Relaxed structures from a DFT study of interstitial H near the interface of Al2O3 on Si(001)

They can include metastable forms and reference structures, such as a clean host or a free molecule. Learned potentials proposed many of the starting structures, and made any amorphous part.

A periodic cell (Al108H9O186Si208, charge -1), relaxed in HSE06:
511
Lattice="10.8885 10.8885 0 -10.8885 10.8885 0 0.0498 0.3116 31.9149" pbc="T T T"
O 1.453 4.247 0.103
O 4.016 7.095 0.141
O 1.435 15.11 0.103
O -6.826 6.98 0.252
Si -2.385 2.479 0.471
Si -4.902 10.424 0.494
Si 6.013 10.427 0.494
Si 0.225 5.285 0.552
Si -5.732 5.829 0.584
Si 5.101 5.936 0.558
Si -2.528 13.478 0.551
Si 0.239 16.186 0.551
Si -7.873 8.158 0.668
Si 3.021 8.252 0.741
Si -3.172 8.761 0.661
Si 7.741 8.776 0.681
Si -0.204 11.349 0.686
Si 2.548 14.053 0.737
Si 2.542 3.182 0.763
Si -10.702 11.013 0.772
H -9.73 9.846 1.039
Si 1.367 6.958 1.825
Si -4.027 12.225 1.837
Si 6.927 12.22 1.805
Si 1.363 17.84 1.842
Si -1.333 4.132 1.866
Si -4.075 6.956 1.863
Si 6.792 6.992 1.864
Si -6.654 9.676 1.934
Si -1.408 9.708 1.887
Si 9.473 9.74 1.924
Si -1.346 15.067 1.879
Si 4.106 4.349 1.999
Si 4.31 9.679 1.999
Si 1.409 12.432 1.996
Si 4.117 15.174 2.021
Si 1.41 1.599 2.064
Si -2.671 5.573 3.17
Si 0.025 8.321 3.185
Si 2.841 11.036 3.249
Si -5.373 13.728 3.166
Si 5.552 13.685 3.153
Si -2.696 16.491 3.184
Si -0.002 19.208 3.187
Si 2.699 5.662 3.329
Si -5.393 8.276 3.33
Si -8.043 11.064 3.254
Si -0.013 13.757 3.334
Si 2.709 16.529 3.318
Si -0.018 2.892 3.371
Si 5.53 8.28 3.394
Si -2.693 11.032 3.353
Si 8.182 11.028 3.376
Si -4.03 4.208 4.547
Si -9.476 9.673 4.545
Si -1.332 6.952 4.567
Si 1.414 9.672 4.562
Si -6.719 12.421 4.62
Si 4.169 12.414 4.605
Si -4.035 15.105 4.554
Si -1.331 17.844 4.584
Si -1.34 1.506 4.702
Si 1.375 4.261 4.672
Si -6.791 6.961 4.67
Si 4.097 6.963 4.687
Si -4.038 9.638 4.682
Si 6.869 9.648 4.73
Si -1.336 12.395 4.692
Si 1.377 15.133 4.655
Si -5.397 5.561 5.942
Si 0.071 0.126 5.965
Si -2.703 2.894 6
Si 2.771 2.876 5.974
Si 0.022 5.629 5.997
Si 5.489 5.563 5.958
Si -8.149 8.34 5.981
Si -2.661 8.283 5.997
Si 2.741 8.339 5.999
Si -5.392 11.047 6.003
Si 0.067 11.018 5.968
Si 5.48 11.042 6.016
Si -2.702 13.784 5.996
Si 2.775 13.757 5.965
Si 0.018 16.498 5.989
Si -2.648 19.171 6.026
Si 1.412 1.498 7.332
Si 4.131 4.227 7.33
Si -1.332 4.251 7.35
Si -4.045 6.921 7.33
Si 6.844 6.922 7.343
Si -6.779 9.684 7.343
Si -1.293 9.667 7.33
Si 9.608 9.67 7.343
Si 1.415 12.387 7.333
Si 4.132 15.118 7.32
Si 1.397 17.857 7.344
Si 1.394 6.975 7.36
Si 4.104 9.684 7.362
Si -4.037 12.407 7.366
Si 6.843 12.412 7.367
Si -1.329 15.132 7.353
Si 0.036 2.863 8.688
Si -2.683 5.596 8.718
Si 2.779 5.594 8.689
Si -5.405 8.306 8.683
Si 0.046 8.335 8.718
Si 5.483 8.305 8.695
Si -8.134 11.031 8.712
Si -2.648 11.034 8.695
Si 2.749 11.031 8.723
Si 8.237 11.035 8.693
Si 0.037 13.748 8.692
Si -5.412 13.773 8.705
Si 5.472 13.778 8.705
Si -2.681 16.479 8.723
Si 2.779 16.482 8.681
Si 0.055 19.216 8.716
Si 1.405 4.23 10.03
Si -4.02 9.665 10.035
Si 6.871 9.667 10.038
Si -6.768 12.399 10.039
Si 4.118 12.403 10.041
Si 1.407 15.119 10.029
Si -1.314 1.507 10.086
Si -4.042 4.232 10.067
Si -6.75 6.941 10.064
Si 4.136 6.94 10.072
Si -1.325 6.985 10.055
Si -9.491 9.678 10.094
Si 1.389 9.68 10.1
Si -1.311 12.392 10.09
Si -4.041 15.116 10.07
Si -1.321 17.872 10.054
Si 2.745 2.849 11.389
Si -2.709 2.86 11.437
Si -5.352 5.613 11.443
Si 0.047 5.614 11.367
Si -8.122 8.294 11.419
Si -2.678 8.322 11.443
Si 2.761 8.294 11.422
Si 8.214 8.322 11.443
Si -5.364 11.063 11.362
Si 5.525 11.066 11.362
Si -2.709 13.746 11.439
Si 2.744 13.739 11.393
Si -5.353 16.499 11.446
Si 0.049 16.502 11.367
Si 0.032 0.141 11.476
Si 0.03 11.03 11.485
Si -1.345 4.292 12.702
Si -6.701 9.685 12.67
Si 4.186 9.688 12.668
Si -6.728 15.067 12.694
Si 4.163 15.069 12.694
Si -1.345 15.18 12.701
Si 1.405 1.519 12.812
Si 1.382 6.933 12.782
Si 9.525 9.685 12.85
Si -4.057 12.372 12.832
Si 1.405 12.41 12.817
Si 6.832 12.375 12.831
Si 1.385 17.823 12.778
Si -3.985 6.964 12.854
Si -1.369 9.684 12.853
Si -3.984 17.853 12.854
Si 2.822 5.517 14.011
Si 2.825 16.409 14.008
Si -0.047 2.943 14.059
Si -5.361 8.421 14.104
Si 5.528 8.424 14.102
Si -8.026 10.99 14.058
Si 2.863 10.992 14.06
Si -0.051 13.832 14.059
Si -2.607 5.57 14.224
Si -0.012 8.275 14.163
Si -5.438 13.753 14.165
Si 5.453 13.756 14.166
Si -2.606 16.459 14.223
Si -0.006 19.166 14.162
Si -2.741 11.038 14.276
Si 8.152 11.041 14.272
Si -6.732 6.965 15.261
Si 4.154 6.969 15.258
Si 1.443 4.186 15.366
Si -9.441 9.668 15.358
Si 1.443 9.668 15.354
Si 1.442 15.079 15.357
Si -1.39 1.657 15.518
Si -1.394 12.545 15.519
Si -4.049 15.083 15.522
Si 6.842 15.084 15.527
Si -6.788 12.364 15.553
Si 4.104 12.367 15.554
Si -1.288 6.94 15.68
Si -4.121 9.685 15.713
Si 6.771 9.69 15.709
Si -1.285 17.832 15.676
Si 0.465 0.598 16.4
Si 0.467 11.491 16.394
Si -5.188 5.899 16.642
Si 5.703 5.904 16.634
Si 2.672 8.133 16.612
Si -8.731 13.167 16.568
Si 2.156 13.175 16.559
Si 2.679 19.021 16.615
Si 0.519 5.802 16.762
Si 0.522 16.694 16.754
Si -2.913 8.102 17.024
Si -2.939 13.613 17.041
Si 7.96 13.618 17.045
Si -2.909 18.997 17.02
O 1.571 7.015 17.144
Si -5.296 11.321 17.09
Si 5.602 11.329 17.089
O 1.572 17.907 17.143
O -4.035 6.91 17.278
O -4.028 17.8 17.265
O -3.927 12.271 17.504
O 6.971 12.277 17.508
H 0.149 0.3 17.825
H 4.93 5.349 17.761
O -7.297 8.708 17.8
O 3.58 8.721 17.794
H 0.157 11.198 17.823
H 4.925 16.229 17.765
O 2.19 2.349 18.23
O 0.434 5.045 18.212
O 2.175 13.248 18.221
O 0.44 15.932 18.201
O -2.369 8.752 18.39
O 8.518 8.757 18.39
O -2.598 3.354 18.47
O -2.615 14.236 18.468
O -5.697 11.265 18.724
O 5.198 11.272 18.721
Al 1.066 3.625 19.249
Al 1.061 14.514 19.245
O -9.394 10.032 19.285
O 1.483 10.033 19.285
Al -9.275 11.741 19.296
Al 1.609 11.741 19.281
Al 3.731 8.265 19.448
Al -3.869 11.772 19.407
Al 7.024 11.78 19.412
Al -7.158 8.262 19.459
O 2.502 4.667 19.594
O -5.459 7.609 19.617
O 5.431 7.615 19.582
O -2.112 11.492 19.6
O 8.78 11.499 19.613
O 2.494 15.557 19.608
O 0.34 2.051 19.67
O 0.342 12.937 19.681
Al 1.162 6.042 19.762
O -5.487 15.584 19.824
O 5.407 15.599 19.83
Al 1.154 16.934 19.754
O -2.967 5.613 19.873
Al -2.249 9.63 19.931
Al 8.642 9.634 19.934
O -2.981 16.502 19.854
O 2.245 7.474 19.993
Al -4.644 17.039 20.022
O 2.241 18.362 19.998
Al -3.24 3.777 20.149
Al -4.629 6.154 20.06
O -0.196 7.196 20.108
Al -3.264 14.661 20.142
O -0.202 18.089 20.096
O -3.986 10.159 20.305
O 6.902 10.16 20.301
O -4.316 13.18 20.309
O 6.587 13.195 20.311
Al 0.851 8.779 20.355
Al -6.446 11.096 20.415
Al 4.446 11.092 20.403
Al 0.855 19.671 20.358
O -7.993 11.933 20.518
O 2.903 11.941 20.49
Al -1.05 1.598 20.632
Al 3.897 4.414 20.585
O 0.291 4.665 20.586
Al -1.062 12.484 20.622
Al 3.902 15.323 20.584
O 0.266 15.558 20.562
Al -1.767 6.632 20.721
O -6.602 9.401 20.695
O 4.293 9.398 20.687
Al -1.778 17.522 20.698
O -0.726 9.621 20.804
O -0.719 20.511 20.797
Al -4.864 8.714 20.977
Al 6.035 8.699 20.966
O -2.811 8.107 21.091
O -1.83 14.011 21.148
O -2.815 18.997 21.085
O -1.813 3.129 21.162
O -6.756 13.909 21.631
O 4.138 13.923 21.623
O -4.774 6.62 21.802
O 6.093 6.629 21.763
O -5.657 11.613 21.922
O 5.237 11.624 21.902
O -0.244 0.928 22.03
O 3.402 5.484 22.01
O -0.285 11.814 22.039
Al 2.821 12.793 22.044
O -3.961 14.941 22.039
O 3.419 16.389 22.015
O 1.366 9.2 22.107
Al -8.066 12.769 22.086
Al -5.039 13.381 22.063
Al 5.856 13.395 22.062
O 6.939 14.949 22.061
Al -0.45 15.332 22.136
O 1.37 20.095 22.114
Al -0.446 4.425 22.152
O -1.794 5.685 22.243
O -1.808 16.57 22.216
O 1.543 3.095 22.4
O 1.539 14.005 22.368
Al -0.253 10.027 22.515
Al -0.263 20.924 22.512
Al 4.648 6.47 22.737
O -4.659 9.139 22.742
O 6.227 9.138 22.736
Al 4.661 17.364 22.765
Al -2.69 8.446 22.899
Al 8.204 8.453 22.9
Al -4.219 10.931 22.92
Al 6.671 10.934 22.889
O -3.525 12.559 22.904
O 7.358 12.566 22.908
Al -2.559 3.119 22.978
Al 2.178 4.628 22.992
Al -2.56 14.006 22.954
Al 2.181 15.532 22.974
O 0.728 16.495 23.033
Al -3.656 5.572 23.119
O 0.723 5.588 23.066
Al -3.666 16.455 23.077
O 3.972 7.97 23.232
O -0.898 8.292 23.183
O 8.385 10.245 23.157
O -0.896 19.187 23.178
O -6.9 7.98 23.258
O -2.529 10.22 23.255
O 2.17 11.777 23.306
O -0.813 3.15 23.437
Al -8.461 8.785 23.413
Al 2.41 8.753 23.404
O -8.7 11.754 23.365
O -0.813 14.06 23.419
Al 0.443 1.788 23.521
Al 0.438 12.704 23.484
Al 0.029 17.882 23.93
O -3.246 18.013 23.93
Al 0.004 6.973 23.953
O -3.231 7.147 23.97
O -5.604 13.617 23.959
O 5.285 13.625 23.958
O -5.397 16.454 23.953
O 5.493 16.458 23.993
O -0.121 10.805 24.238
O -0.149 21.721 24.238
O -2.919 4.343 24.323
Al -5.91 9.176 24.298
Al 4.962 9.184 24.253
O -2.934 15.231 24.293
O 2.993 15.031 24.435
O 3.003 4.14 24.451
O -5.164 10.828 24.501
O 5.712 10.831 24.471
O 1.457 7.827 24.571
O 1.477 18.721 24.561
O 3.177 9.749 24.706
Al -6.121 15.1 24.698
Al 4.757 15.095 24.711
O -7.692 9.737 24.756
Al -1.737 10.479 24.838
Al 9.107 10.524 24.789
Al 2.123 11.325 25.063
Al -5.81 12.318 25.094
Al 5.072 12.315 25.078
Al -8.757 11.324 25.152
O 1.058 2.064 25.299
O 1.042 12.952 25.266
O -0.621 17.016 25.32
O -0.629 6.128 25.367
O 8.403 9.089 25.538
Al -1.999 5.023 25.631
Al 7.345 7.668 25.609
O 5.656 8.267 25.61
Al -2.018 15.953 25.574
Al -3.478 7.671 25.665
O -5.172 8.28 25.651
O -2.33 9.048 25.696
O 3.436 12.448 25.66
O -7.431 12.461 25.709
Al 2.339 14.021 25.835
Al 2.339 3.15 25.862
O 8.429 11.537 26.073
Al 1.994 8.453 26.19
O -2.32 11.501 26.173
Al 2.017 19.34 26.189
O 1.437 10.237 26.441
O -3.143 17.003 26.437
O -3.145 6.086 26.459
O -9.43 10.192 26.509
O -4.97 12.946 26.532
O 4.512 15.25 26.484
O -6.323 15.303 26.467
O 1.869 4.919 26.583
O 5.849 12.94 26.552
O 1.876 15.768 26.593
O -0.978 4.179 26.835
O 3.462 7.459 26.76
O -1.01 15.115 26.794
O 3.475 18.33 26.778
Al 0.293 5.754 26.92
Al 0.299 16.603 26.869
Al 3.419 5.726 27.051
Al 3.425 16.599 27.071
O 0.778 18.369 27.11
O 0.786 7.543 27.164
Al 8.116 9.815 27.204
Al -3.507 12.277 27.172
Al 7.337 12.312 27.157
Al -5.681 8.127 27.433
Al 5.182 8.137 27.403
Al -2.653 9.762 27.354
O 7.223 8.311 27.58
O -1.08 20.636 27.64
O -3.626 8.287 27.662
Al -6.076 13.835 27.661
O 2.763 13.766 27.705
Al 4.739 13.777 27.694
O -8.043 13.867 27.714
Al 0.415 10.871 27.759
O -0.949 9.738 27.949
Al -1.144 2.901 28.025
Al -1.204 13.896 28.008
Al 0.482 21.575 27.984
Al -3.256 6.59 28.184
O -3.804 10.907 28.208
O 7.007 10.92 28.157
O 8.006 13.539 28.165
O -2.912 13.558 28.178
Al -3.272 17.521 28.16
Al -0.356 19.119 28.23
O -5.221 6.559 28.29
O 5.687 6.598 28.285
O -0.264 12.43 28.339
O 4.684 9.447 28.37
O -6.156 9.473 28.357
O -0.246 1.422 28.459
Al -0.245 8.143 28.478
O -1.455 6.909 28.552
O 0.506 16.138 28.65
O -1.474 17.871 28.594
O 0.538 5.31 28.683
Al 1.929 4.278 28.825
O 3.351 5.347 28.835
O 4.438 12.266 28.796
O -6.33 12.356 28.788
Al 1.91 15.1 28.784
O 3.345 16.152 28.842
O 1.806 10.967 28.944
O -8.819 11.094 28.919
Al 2.712 12.452 28.949
O -5.234 14.754 28.944
Al -8.061 12.597 28.973
O 5.648 14.67 28.95
Al -5.407 10.803 29.111
Al 5.455 10.77 29.118
O -2.911 5.232 29.308
O -2.884 16.148 29.275
O 0.567 20.112 29.273
Al 5.022 5.46 29.432
Al 5.033 16.28 29.433
Al 7.339 14.518 29.533
Al -3.568 14.568 29.532
Al -1.053 5.41 29.621
Al -1.049 16.354 29.619
O -0.924 3.539 29.66
O -0.971 14.434 29.692
O 1.696 2.814 29.86
O 0.564 8.631 29.866
O 1.655 13.627 29.854
Al -0.017 12.997 30.18
Al 0.022 2.099 30.269
Al -9.258 10.079 30.291
Al 1.408 9.969 30.387
O -5.175 10.923 30.838
O 5.716 10.898 30.837
O -10.233 11.387 31.042
O 0.414 11.36 31.044
O 7.588 14.006 31.141
O 5.54 16.401 31.057
O -5.356 16.482 31.053
O -0.579 6.008 31.179
H -2.687 8.698 31.197
H 8.22 8.687 31.222
O -8.177 9.18 31.19
O -3.344 14.084 31.156
O -0.508 16.961 31.152
O 2.597 9.614 31.532
H -7.508 13.708 31.607
H 3.375 13.723 31.558
O -0.989 1.967 31.828
O -1.103 12.895 31.89
